Relaxed structures: Cmcm YBO3(100) on P63/mmc MoSe2(0001)

2 cells of YBO3(100) on 12 of MoSe2(0001), with [010] along [11-20]; the film is strained by +1.6% and −2.5% in the plane and +0.9% along its normal. The learned potential PET-MAD placed the film on the substrate, for up to three pairs of terminations. DFT then relaxed up to 6 Å on each side of the interface, with the rest of the substrate held and the rest of the film rigid, and the same atoms of each slab alone.

The interface (48 B, 48 Mo, 144 O, 96 Se and 48 Y atoms), relaxed in r2SCAN+rVV10:
384
Lattice="-6.6199 0 0 0 -17.1991 0 0 0 60.48" pbc="T T F"
Se -4.96 -16.244 6.765
Se -1.65 -16.244 6.765
Se -6.615 -13.377 6.765
Se -3.305 -13.377 6.765
Se -4.96 -10.511 6.765
Se -1.65 -10.511 6.765
Se -6.615 -7.644 6.765
Se -3.305 -7.644 6.765
Se -4.96 -4.778 6.765
Se -1.65 -4.778 6.765
Se -6.615 -1.911 6.765
Se -3.305 -1.911 6.765
Mo -6.617 -15.289 8.419
Mo -3.307 -15.289 8.419
Mo -4.962 -12.422 8.419
Mo -1.652 -12.422 8.419
Mo -6.617 -9.556 8.419
Mo -3.307 -9.556 8.419
Mo -4.962 -6.689 8.419
Mo -1.652 -6.689 8.419
Mo -6.617 -3.823 8.419
Mo -3.307 -3.823 8.419
Mo -4.962 -0.956 8.419
Mo -1.652 -0.956 8.419
Se -4.962 -16.245 10.068
Se -1.653 -16.245 10.068
Se -6.617 -13.379 10.068
Se -3.307 -13.379 10.068
Se -4.962 -10.512 10.068
Se -1.653 -10.512 10.068
Se -6.617 -7.646 10.068
Se -3.307 -7.646 10.068
Se -4.962 -4.779 10.068
Se -1.653 -4.779 10.068
Se -6.617 -1.913 10.068
Se -3.307 -1.913 10.068
Se -3.31 -15.288 13.353
Se 0 -15.288 13.353
Se -4.965 -12.422 13.353
Se -1.655 -12.422 13.353
Se -3.31 -9.555 13.353
Se 0 -9.555 13.353
Se -4.965 -6.689 13.353
Se -1.655 -6.689 13.353
Se -3.31 -3.822 13.353
Se 0 -3.822 13.353
Se -4.965 -0.956 13.353
Se -1.655 -0.956 13.353
Mo -4.965 -16.244 15.012
Mo -1.655 -16.244 15.012
Mo -3.31 -13.377 15.012
Mo 0 -13.377 15.012
Mo -4.965 -10.511 15.012
Mo -1.655 -10.511 15.012
Mo -3.31 -7.644 15.012
Mo 0 -7.644 15.012
Mo -4.965 -4.777 15.012
Mo -1.655 -4.777 15.012
Mo -3.31 -1.911 15.012
Mo 0 -1.911 15.012
Se -3.31 -15.288 16.672
Se 0 -15.288 16.672
Se -4.965 -12.422 16.672
Se -1.655 -12.422 16.672
Se -3.31 -9.555 16.672
Se 0 -9.555 16.672
Se -4.965 -6.689 16.672
Se -1.655 -6.689 16.672
Se -3.31 -3.822 16.672
Se 0 -3.822 16.672
Se -4.965 -0.956 16.672
Se -1.655 -0.956 16.672
Se -4.965 -16.244 19.916
Se -1.655 -16.244 19.916
Se -3.31 -13.377 19.916
Se 0 -13.377 19.916
Se -4.965 -10.511 19.916
Se -1.655 -10.511 19.916
Se -3.31 -7.644 19.916
Se 0 -7.644 19.916
Se -4.965 -4.777 19.916
Se -1.655 -4.777 19.916
Se -3.31 -1.911 19.916
Se 0 -1.911 19.916
Mo -3.31 -15.288 21.575
Mo 0 -15.288 21.575
Mo -4.965 -12.422 21.575
Mo -1.655 -12.422 21.575
Mo -3.31 -9.555 21.575
Mo 0 -9.555 21.575
Mo -4.965 -6.689 21.575
Mo -1.655 -6.689 21.575
Mo -3.31 -3.822 21.575
Mo 0 -3.822 21.575
Mo -4.965 -0.956 21.575
Mo -1.655 -0.956 21.575
Se -4.965 -16.244 23.235
Se -1.655 -16.244 23.235
Se -3.31 -13.377 23.235
Se 0 -13.377 23.235
Se -4.965 -10.511 23.235
Se -1.655 -10.511 23.235
Se -3.31 -7.644 23.235
Se 0 -7.644 23.235
Se -4.965 -4.777 23.235
Se -1.655 -4.777 23.235
Se -3.31 -1.911 23.235
Se 0 -1.911 23.235
Se -3.318 -15.26 26.471
Se -0.016 -15.267 26.477
Se -4.951 -12.395 26.498
Se -1.664 -12.403 26.492
Se -6.613 -9.551 26.503
Se -3.319 -9.541 26.504
Se -4.949 -6.683 26.477
Se -1.65 -6.68 26.5
Se -3.307 -3.814 26.464
Se -0.009 -3.803 26.486
Se -4.964 -0.944 26.459
Se -1.657 -0.94 26.482
Mo -4.965 -16.234 28.115
Mo -1.682 -16.225 28.131
Mo -6.613 -13.349 28.13
Mo -1.667 -10.493 28.15
Mo -6.597 -7.628 28.14
Mo -4.957 -4.763 28.119
Mo -1.667 -4.754 28.146
Mo -6.608 -1.882 28.134
Mo -3.319 -1.908 28.127
Mo -3.314 -13.371 28.162
Mo -4.959 -10.501 28.177
Mo -3.31 -7.637 28.161
Se -3.341 -15.293 29.797
Se -0.012 -15.271 29.765
Se -4.965 -12.416 29.83
Se -1.636 -12.416 29.797
Se -3.311 -9.541 29.838
Se -0.011 -9.538 29.807
Se -1.63 -6.677 29.79
Se -4.95 -6.648 29.795
Se -6.615 -3.796 29.797
Se -3.332 -3.811 29.788
Se -4.95 -0.924 29.776
Se -1.664 -0.948 29.797
O -5.193 -16.172 32.571
O -2.784 -14.38 32.574
O -2.813 -11.842 32.586
O -5.211 -10.097 32.587
O -5.23 -7.562 32.581
O -2.83 -5.771 32.574
O -2.794 -3.232 32.606
O -5.217 -1.514 32.612
Y -0.698 -10.967 32.834
Y -0.699 -2.375 32.85
Y -0.675 -15.268 32.853
Y -0.722 -6.675 32.852
B -2.528 -13.111 33.153
B -5.489 -8.829 33.157
B -2.542 -4.514 33.163
B -5.477 -0.231 33.163
O -0.967 -13.111 33.343
O -0.429 -8.825 33.353
O -0.984 -4.527 33.361
O -0.415 -0.221 33.356
Y -3.998 -15.273 34.398
Y -4.009 -10.972 34.405
Y -4.021 -6.669 34.404
Y -4.009 -2.371 34.43
O -3.183 -13.124 34.539
O -4.836 -8.821 34.543
O -3.191 -4.522 34.548
O -4.827 -0.218 34.548
O -1.918 -16.155 34.603
O -6.081 -14.375 34.594
B -0.167 -13.114 34.614
O -6.093 -11.852 34.602
O -1.926 -10.087 34.603
B -1.232 -8.825 34.619
O -1.935 -7.563 34.596
O -6.1 -5.788 34.606
B -0.176 -4.525 34.625
O -6.096 -3.266 34.611
O -1.922 -1.479 34.612
B -1.223 -0.22 34.622
O -1.062 -13.124 35.796
O -0.335 -8.819 35.799
O -1.073 -4.524 35.806
O -0.325 -0.22 35.802
B -2.603 -13.123 35.935
B -5.413 -8.821 35.939
B -2.61 -4.524 35.943
B -5.408 -0.218 35.942
O -5.069 -16.185 36.564
Y -0.697 -15.27 36.565
O -2.942 -14.355 36.56
O -2.944 -11.892 36.56
Y -0.7 -10.971 36.562
O -5.075 -10.053 36.565
O -5.074 -7.588 36.562
Y -0.7 -6.673 36.566
O -2.95 -5.757 36.564
O -2.949 -3.289 36.565
Y -0.7 -2.371 36.564
O -5.068 -1.454 36.563
O -1.76 -16.182 38.279
Y -4.009 -15.27 38.317
O -6.255 -14.359 38.277
O -6.257 -11.883 38.277
Y -4.009 -10.971 38.316
O -1.762 -10.058 38.277
O -1.76 -7.583 38.279
Y -4.009 -6.671 38.317
O -6.255 -5.76 38.277
O -6.257 -3.284 38.277
Y -4.009 -2.371 38.316
O -1.762 -1.458 38.277
B -5.891 -13.121 38.898
B -2.127 -8.821 38.898
B -5.891 -4.522 38.898
B -2.127 -0.221 38.898
O -4.39 -13.12 39.044
O -3.628 -8.82 39.043
O -4.39 -4.521 39.044
O -3.628 -0.221 39.043
O -5.217 -16.162 40.273
Y -0.701 -15.271 40.273
O -2.798 -14.375 40.275
O -6.51 -13.121 40.274
B -3.507 -13.12 40.273
O -2.799 -11.864 40.273
Y -0.698 -10.971 40.273
O -5.22 -10.076 40.271
B -4.51 -8.82 40.273
O -1.508 -8.822 40.273
O -5.217 -7.562 40.273
Y -0.701 -6.671 40.273
O -2.798 -5.776 40.275
O -6.51 -4.521 40.274
B -3.507 -4.52 40.273
O -2.799 -3.264 40.273
Y -0.698 -2.372 40.273
O -5.22 -1.476 40.271
B -4.51 -0.221 40.273
O -1.508 -0.222 40.273
O -4.39 -13.121 41.503
O -3.628 -8.821 41.502
O -4.39 -4.521 41.503
O -3.628 -0.221 41.502
B -5.89 -13.121 41.648
B -2.128 -8.821 41.647
B -5.89 -4.522 41.648
B -2.128 -0.221 41.647
Y -4.009 -15.27 42.23
Y -4.009 -10.972 42.23
Y -4.009 -6.67 42.23
Y -4.009 -2.372 42.23
O -1.762 -16.183 42.268
O -6.256 -14.358 42.269
O -6.256 -11.883 42.268
O -1.763 -10.059 42.269
O -1.762 -7.583 42.268
O -6.256 -5.759 42.269
O -6.256 -3.283 42.268
O -1.763 -1.459 42.269
O -5.07 -16.182 43.982
Y -0.699 -15.27 44.02
O -2.945 -14.359 43.981
O -2.947 -11.883 43.98
Y -0.699 -10.971 44.019
O -5.072 -10.058 43.98
O -5.07 -7.583 43.982
Y -0.699 -6.671 44.02
O -2.945 -5.76 43.981
O -2.947 -3.284 43.98
Y -0.699 -2.371 44.019
O -5.072 -1.458 43.98
B -2.581 -13.121 44.602
B -5.437 -8.821 44.602
B -2.581 -4.522 44.602
B -5.437 -0.221 44.602
O -1.08 -13.12 44.748
O -0.318 -8.82 44.746
O -1.08 -4.521 44.748
O -0.318 -0.221 44.746
O -1.907 -16.162 45.976
Y -4.011 -15.271 45.976
O -6.107 -14.375 45.978
O -3.2 -13.121 45.977
B -0.197 -13.12 45.977
O -6.109 -11.864 45.977
Y -4.008 -10.971 45.977
O -1.91 -10.076 45.974
O -4.818 -8.822 45.976
B -1.2 -8.82 45.976
O -1.907 -7.562 45.976
Y -4.011 -6.671 45.976
O -6.107 -5.776 45.978
O -3.2 -4.521 45.977
B -0.197 -4.52 45.977
O -6.109 -3.264 45.977
Y -4.008 -2.372 45.977
O -1.91 -1.476 45.974
O -4.818 -0.222 45.976
B -1.2 -0.221 45.976
O -1.08 -13.121 47.206
O -0.318 -8.821 47.206
O -1.08 -4.521 47.206
O -0.318 -0.221 47.206
B -2.58 -13.121 47.352
B -5.437 -8.821 47.351
B -2.58 -4.522 47.352
B -5.437 -0.221 47.351
Y -0.699 -15.27 47.933
Y -0.699 -10.972 47.933
Y -0.699 -6.67 47.933
Y -0.699 -2.372 47.933
O -5.071 -16.183 47.972
O -2.946 -14.358 47.972
O -2.946 -11.883 47.971
O -5.073 -10.059 47.972
O -5.071 -7.583 47.972
O -2.946 -5.759 47.972
O -2.946 -3.283 47.971
O -5.073 -1.459 47.972
O -1.754 -16.19 49.698
Y -4.008 -15.271 49.679
O -6.263 -14.351 49.697
O -6.263 -11.891 49.698
Y -4.01 -10.971 49.679
O -1.756 -10.051 49.695
O -1.754 -7.591 49.698
Y -4.008 -6.671 49.679
O -6.263 -5.752 49.697
O -6.263 -3.292 49.698
Y -4.01 -2.372 49.679
O -1.756 -1.451 49.695
B -5.918 -13.122 50.321
B -2.1 -8.821 50.319
B -5.918 -4.522 50.321
B -2.1 -0.222 50.319
O -4.38 -13.122 50.448
O -3.638 -8.822 50.447
O -4.38 -4.522 50.448
O -3.638 -0.222 50.447
O -5.241 -16.154 51.623
O -2.771 -14.38 51.623
B -3.468 -13.119 51.614
O -2.774 -11.855 51.621
O -5.245 -10.081 51.625
B -4.548 -8.819 51.615
O -5.241 -7.555 51.623
O -2.771 -5.781 51.623
B -3.468 -4.52 51.614
O -2.774 -3.256 51.621
O -5.245 -1.481 51.625
B -4.548 -0.22 51.615
O -6.486 -13.122 51.729
O -1.529 -8.822 51.726
O -6.486 -4.522 51.729
O -1.529 -0.222 51.726
Y -0.698 -15.271 51.871
Y -0.698 -10.971 51.872
Y -0.698 -6.671 51.871
Y -0.698 -2.371 51.872
O -4.246 -13.121 52.903
O -3.767 -8.821 52.901
O -4.246 -4.521 52.903
O -3.767 -0.221 52.901
B -5.826 -13.121 53.118
B -2.19 -8.819 53.114
B -5.826 -4.522 53.118
B -2.19 -0.22 53.114
Y -4.006 -15.269 53.349
Y -4.009 -10.97 53.348
Y -4.006 -6.669 53.349
Y -4.009 -2.371 53.348
O -1.947 -16.147 53.683
O -6.064 -14.394 53.687
O -6.067 -11.849 53.686
O -1.949 -10.092 53.683
O -1.947 -7.547 53.683
O -6.064 -5.794 53.687
O -6.067 -3.25 53.686
O -1.949 -1.492 53.683

The strained slab of Cmcm YBO3(100) alone (48 B, 144 O and 48 Y atoms), relaxed in r2SCAN+rVV10:
240
Lattice="-6.6199 0 0 0 -17.1991 0 0 0 34.56" pbc="T T F"
O -5.247 -16.143 6.726
O -2.765 -14.392 6.726
O -2.766 -11.844 6.726
O -5.248 -10.092 6.725
O -5.247 -7.543 6.727
O -2.765 -5.792 6.726
O -2.766 -3.244 6.726
O -5.247 -1.493 6.726
Y -0.696 -15.267 7.054
Y -0.697 -10.967 7.054
Y -0.697 -6.667 7.054
Y -0.697 -2.368 7.054
B -2.52 -13.118 7.293
B -5.493 -8.818 7.293
B -2.52 -4.518 7.293
B -5.492 -0.218 7.293
O -0.946 -13.117 7.512
O -0.447 -8.817 7.513
O -0.946 -4.518 7.513
O -0.447 -0.218 7.512
Y -4.007 -15.267 8.543
Y -4.007 -10.968 8.542
Y -4.007 -6.668 8.544
Y -4.007 -2.368 8.544
O -3.18 -13.118 8.686
O -4.833 -8.818 8.686
O -3.18 -4.518 8.685
O -4.833 -0.218 8.686
O -1.929 -16.155 8.783
O -6.084 -14.379 8.783
B -0.164 -13.117 8.79
O -6.084 -11.855 8.782
O -1.93 -10.079 8.782
B -1.23 -8.817 8.79
O -1.929 -7.555 8.783
O -6.084 -5.779 8.783
B -0.164 -4.517 8.791
O -6.084 -3.255 8.783
O -1.93 -1.479 8.783
B -1.23 -0.217 8.79
O -1.069 -13.117 9.96
O -0.324 -8.817 9.96
O -1.07 -4.518 9.961
O -0.325 -0.217 9.96
B -2.611 -13.117 10.09
B -5.402 -8.818 10.091
B -2.611 -4.518 10.09
B -5.403 -0.218 10.091
O -5.062 -16.185 10.712
Y -0.697 -15.267 10.726
O -2.95 -14.349 10.713
O -2.951 -11.885 10.711
Y -0.697 -10.967 10.726
O -5.063 -10.049 10.713
O -5.062 -7.586 10.712
Y -0.697 -6.668 10.726
O -2.951 -5.749 10.712
O -2.952 -3.286 10.711
Y -0.697 -2.367 10.726
O -5.063 -1.45 10.712
O -1.759 -16.179 12.435
O -6.253 -14.356 12.433
O -6.255 -11.88 12.433
O -1.76 -10.055 12.433
O -1.759 -7.58 12.435
O -6.253 -5.756 12.433
O -6.255 -3.281 12.433
O -1.76 -1.455 12.433
Y -4.007 -15.267 12.472
Y -4.008 -10.967 12.471
Y -4.007 -6.667 12.472
Y -4.008 -2.368 12.471
B -5.889 -13.118 13.054
B -2.126 -8.817 13.054
B -5.889 -4.518 13.054
B -2.126 -0.218 13.054
O -4.389 -13.117 13.2
O -3.626 -8.817 13.198
O -4.389 -4.517 13.2
O -3.626 -0.217 13.198
O -5.216 -16.159 14.428
Y -0.699 -15.267 14.429
O -2.796 -14.372 14.43
O -6.508 -13.118 14.429
B -3.506 -13.116 14.429
O -2.798 -11.86 14.429
Y -0.696 -10.968 14.429
O -5.218 -10.073 14.427
B -4.509 -8.817 14.428
O -1.507 -8.819 14.428
O -5.216 -7.559 14.428
Y -0.699 -6.668 14.429
O -2.796 -5.772 14.43
O -6.508 -4.518 14.429
B -3.506 -4.517 14.429
O -2.798 -3.261 14.429
Y -0.696 -2.369 14.429
O -5.218 -1.473 14.427
B -4.509 -0.217 14.428
O -1.507 -0.219 14.428
O -4.388 -13.117 15.659
O -3.627 -8.818 15.658
O -4.388 -4.518 15.659
O -3.627 -0.218 15.658
B -5.889 -13.118 15.804
B -2.126 -8.817 15.803
B -5.889 -4.518 15.804
B -2.126 -0.218 15.803
O -1.76 -16.18 16.424
Y -4.007 -15.266 16.386
O -6.254 -14.355 16.425
O -6.254 -11.879 16.424
Y -4.007 -10.968 16.385
O -1.761 -10.055 16.425
O -1.76 -7.58 16.424
Y -4.007 -6.667 16.386
O -6.254 -5.755 16.425
O -6.254 -3.28 16.424
Y -4.007 -2.369 16.385
O -1.761 -1.456 16.425
O -5.069 -16.179 18.138
O -2.943 -14.356 18.136
O -2.945 -11.88 18.136
O -5.071 -10.055 18.136
O -5.069 -7.58 18.138
O -2.943 -5.756 18.136
O -2.945 -3.281 18.136
O -5.071 -1.455 18.136
Y -0.697 -15.267 18.176
Y -0.698 -10.967 18.175
Y -0.697 -6.667 18.176
Y -0.698 -2.368 18.175
B -2.579 -13.118 18.757
B -5.436 -8.817 18.757
B -2.579 -4.518 18.757
B -5.436 -0.218 18.757
O -1.079 -13.117 18.903
O -0.316 -8.817 18.902
O -1.079 -4.517 18.903
O -0.316 -0.217 18.902
O -1.906 -16.159 20.132
Y -4.009 -15.267 20.132
O -6.106 -14.372 20.133
O -3.198 -13.118 20.133
B -0.196 -13.116 20.132
O -6.108 -11.86 20.132
Y -4.006 -10.968 20.132
O -1.908 -10.073 20.13
O -4.817 -8.819 20.132
B -1.199 -8.817 20.132
O -1.906 -7.559 20.132
Y -4.009 -6.668 20.132
O -6.106 -5.772 20.133
O -3.198 -4.518 20.133
B -0.196 -4.517 20.132
O -6.108 -3.261 20.132
Y -4.006 -2.369 20.132
O -1.908 -1.473 20.13
O -4.817 -0.219 20.132
B -1.199 -0.217 20.132
O -1.078 -13.117 21.362
O -0.317 -8.818 21.361
O -1.078 -4.518 21.362
O -0.317 -0.218 21.361
B -2.579 -13.118 21.507
B -5.436 -8.817 21.506
B -2.579 -4.518 21.507
B -5.436 -0.218 21.506
O -5.07 -16.18 22.127
Y -0.697 -15.266 22.089
O -2.944 -14.355 22.128
O -2.944 -11.879 22.127
Y -0.697 -10.968 22.088
O -5.071 -10.055 22.128
O -5.07 -7.58 22.127
Y -0.697 -6.667 22.089
O -2.944 -5.755 22.128
O -2.944 -3.28 22.127
Y -0.697 -2.369 22.088
O -5.071 -1.456 22.128
Y -4.007 -15.268 23.835
Y -4.008 -10.968 23.834
Y -4.007 -6.668 23.835
Y -4.008 -2.368 23.834
O -1.753 -16.187 23.853
O -6.261 -14.348 23.852
O -6.261 -11.888 23.854
O -1.754 -10.047 23.851
O -1.753 -7.587 23.853
O -6.261 -5.748 23.852
O -6.261 -3.288 23.854
O -1.754 -1.448 23.851
B -5.916 -13.118 24.476
B -2.099 -8.818 24.474
B -5.916 -4.519 24.476
B -2.099 -0.219 24.474
O -4.378 -13.118 24.603
O -3.636 -8.818 24.603
O -4.378 -4.519 24.603
O -3.636 -0.219 24.603
O -5.239 -16.151 25.779
O -2.769 -14.377 25.778
B -3.466 -13.116 25.77
O -2.773 -11.852 25.777
O -5.244 -10.077 25.78
B -4.547 -8.816 25.771
O -5.239 -7.551 25.779
O -2.769 -5.777 25.778
B -3.466 -4.516 25.77
O -2.773 -3.253 25.777
O -5.244 -1.478 25.78
B -4.547 -0.216 25.771
O -6.484 -13.119 25.885
O -1.528 -8.819 25.881
O -6.484 -4.519 25.885
O -1.528 -0.219 25.881
Y -0.697 -15.268 26.026
Y -0.697 -10.967 26.028
Y -0.697 -6.668 26.026
Y -0.697 -2.368 26.028
O -4.244 -13.117 27.059
O -3.766 -8.817 27.057
O -4.244 -4.518 27.059
O -3.766 -0.218 27.057
B -5.824 -13.118 27.273
B -2.189 -8.816 27.27
B -5.824 -4.518 27.273
B -2.189 -0.216 27.27
Y -4.005 -15.266 27.505
Y -4.007 -10.967 27.504
Y -4.005 -6.666 27.505
Y -4.007 -2.368 27.504
O -1.945 -16.143 27.838
O -6.063 -14.39 27.842
O -6.065 -11.846 27.842
O -1.947 -10.089 27.839
O -1.945 -7.544 27.838
O -6.063 -5.791 27.842
O -6.065 -3.247 27.842
O -1.947 -1.489 27.839
